Relaxed structures: P-3m1 Sc2C(0001) on Fm-3m Al(100)

7 cells of Sc2C(0001) on 8 of Al(100), with [1-100] along [011]; the film is strained by −2.2% and −3.2% in the plane and +0.4% along its normal. The learned potential PET-MAD placed the film on the substrate, for up to three pairs of terminations. DFT then relaxed up to 6 Å on each side of the interface, with the rest of the substrate held and the rest of the film rigid, and the same atoms of each slab alone.

The interface (48 Al, 21 C and 42 Sc atoms), relaxed in r2SCAN+rVV10:
111
Lattice="-5.6254 0 0 -2.8127 -11.2508 0 0 0 40.32" pbc="T T F"
Al -7.034 -9.848 7.126
Al -4.221 -9.848 7.126
Al -7.034 -7.035 7.126
Al -4.221 -7.035 7.126
Al -4.221 -4.223 7.126
Al -1.409 -4.223 7.126
Al -4.221 -1.41 7.126
Al -1.409 -1.41 7.126
Al -5.628 -8.44 9.156
Al -2.815 -8.44 9.156
Al -5.628 -5.627 9.156
Al -2.815 -5.627 9.156
Al -5.628 -2.814 9.156
Al -2.815 -2.814 9.156
Al -2.815 -0.002 9.156
Al -0.003 -0.002 9.156
Al -7.032 -9.845 11.17
Al -4.219 -9.845 11.17
Al -7.032 -7.032 11.17
Al -4.219 -7.032 11.17
Al -4.219 -4.219 11.17
Al -1.407 -4.219 11.17
Al -4.219 -1.407 11.17
Al -1.407 -1.407 11.17
Al -5.623 -8.436 13.156
Al -2.812 -8.442 13.164
Al -5.621 -5.623 13.157
Al -2.812 -5.627 13.166
Al -5.621 -2.814 13.16
Al -2.813 -2.814 13.165
Al -5.623 -0.005 13.162
Al -2.813 -0.001 13.16
Al -7.033 -9.854 15.198
Al -4.222 -9.838 15.201
Al -7.028 -7.04 15.205
Al -4.222 -7.027 15.196
Al -4.22 -4.219 15.196
Al -1.4 -4.222 15.211
Al -4.221 -1.412 15.196
Al -1.404 -1.402 15.209
Al -2.83 -11.214 17.199
Al -5.637 -8.475 17.194
Al -2.811 -8.407 17.192
Al -5.643 -5.644 17.2
Al -2.784 -5.617 17.19
Al -5.645 -2.799 17.202
Al -2.78 -2.825 17.191
Al -2.803 -0.031 17.189
Sc -1.373 -4.297 19.638
Sc -1.373 -1.131 19.65
Sc -6.998 -10.684 19.705
Sc -4.185 -9.19 19.686
Sc -6.998 -7.471 19.664
Sc -4.185 -5.953 19.721
Sc -4.186 -2.686 19.729
C -5.12 -10.758 20.936
C -2.307 -9.116 20.936
C -5.118 -7.545 20.931
C -2.306 -5.91 20.936
C -5.116 -4.317 20.927
C -2.305 -2.71 20.936
C -5.117 -1.085 20.931
Sc -3.251 -10.742 22.168
Sc -6.062 -9.13 22.17
Sc -3.249 -7.527 22.173
Sc -6.064 -5.916 22.163
Sc -3.248 -4.311 22.173
Sc -6.064 -2.705 22.161
Sc -3.248 -1.095 22.174
Sc -5.094 -10.805 25.23
Sc -7.907 -9.197 25.23
Sc -5.094 -7.59 25.23
Sc -2.281 -5.983 25.23
Sc -5.094 -4.376 25.23
Sc -2.281 -2.768 25.23
Sc -5.094 -1.161 25.23
C -3.22 -10.807 26.486
C -6.032 -9.2 26.486
C -3.22 -7.593 26.486
C -6.032 -5.986 26.486
C -3.22 -4.378 26.486
C -6.032 -2.771 26.486
C -3.22 -1.164 26.486
Sc -6.973 -10.807 27.735
Sc -4.16 -9.2 27.735
Sc -6.973 -7.593 27.735
Sc -4.16 -5.985 27.735
Sc -1.348 -4.378 27.735
Sc -4.16 -2.771 27.735
Sc -1.348 -1.164 27.735
Sc -5.091 -10.811 30.768
Sc -7.903 -9.204 30.768
Sc -5.091 -7.596 30.768
Sc -2.278 -5.989 30.768
Sc -5.091 -4.382 30.768
Sc -2.278 -2.775 30.768
Sc -5.091 -1.167 30.768
C -3.218 -10.814 32.05
C -6.03 -9.206 32.05
C -3.218 -7.599 32.05
C -6.03 -5.992 32.05
C -3.218 -4.385 32.05
C -6.03 -2.777 32.05
C -3.218 -1.17 32.05
Sc -6.971 -10.813 33.255
Sc -4.158 -9.206 33.255
Sc -6.971 -7.598 33.255
Sc -4.158 -5.991 33.255
Sc -1.345 -4.384 33.255
Sc -4.158 -2.776 33.255
Sc -1.345 -1.169 33.255

The strained slab of P-3m1 Sc2C(0001) alone (21 C and 42 Sc atoms), relaxed in r2SCAN+rVV10:
63
Lattice="-5.6254 0 0 -2.8127 -11.2508 0 0 0 26.88" pbc="T T F"
Sc -6.776 -11.091 6.696
Sc -3.963 -9.484 6.696
Sc -6.776 -7.877 6.696
Sc -3.963 -6.269 6.696
Sc -6.776 -4.662 6.696
Sc -3.963 -3.055 6.696
Sc -1.15 -1.448 6.696
C -4.903 -11.091 7.842
C -7.715 -9.484 7.842
C -4.903 -7.877 7.842
C -2.09 -6.269 7.842
C -4.903 -4.662 7.842
C -2.09 -3.055 7.842
C -4.903 -1.448 7.842
Sc -3.029 -11.094 9.172
Sc -5.841 -9.486 9.172
Sc -3.029 -7.879 9.172
Sc -5.841 -6.272 9.172
Sc -3.029 -4.665 9.172
Sc -5.841 -3.057 9.172
Sc -3.028 -1.45 9.172
Sc -4.869 -11.136 12.163
Sc -7.681 -9.529 12.163
Sc -4.869 -7.921 12.163
Sc -2.056 -6.314 12.163
Sc -4.869 -4.707 12.163
Sc -2.056 -3.1 12.163
Sc -4.869 -1.492 12.163
C -2.994 -11.138 13.419
C -5.807 -9.531 13.419
C -2.994 -7.924 13.419
C -5.807 -6.317 13.419
C -2.994 -4.709 13.419
C -5.807 -3.102 13.419
C -2.994 -1.495 13.419
Sc -6.748 -11.138 14.668
Sc -3.935 -9.531 14.668
Sc -6.748 -7.924 14.668
Sc -3.935 -6.316 14.668
Sc -6.748 -4.709 14.668
Sc -3.935 -3.102 14.668
Sc -1.122 -1.495 14.668
Sc -4.866 -11.142 17.701
Sc -7.678 -9.535 17.701
Sc -4.866 -7.928 17.701
Sc -2.053 -6.32 17.701
Sc -4.866 -4.713 17.701
Sc -2.053 -3.106 17.701
Sc -4.866 -1.498 17.701
C -2.993 -11.145 18.983
C -5.805 -9.537 18.983
C -2.993 -7.93 18.983
C -5.805 -6.323 18.983
C -2.993 -4.716 18.983
C -5.805 -3.108 18.983
C -2.993 -1.501 18.983
Sc -6.745 -11.144 20.189
Sc -3.933 -9.537 20.189
Sc -6.745 -7.929 20.189
Sc -3.933 -6.322 20.189
Sc -6.745 -4.715 20.189
Sc -3.933 -3.108 20.189
Sc -1.12 -1.5 20.189
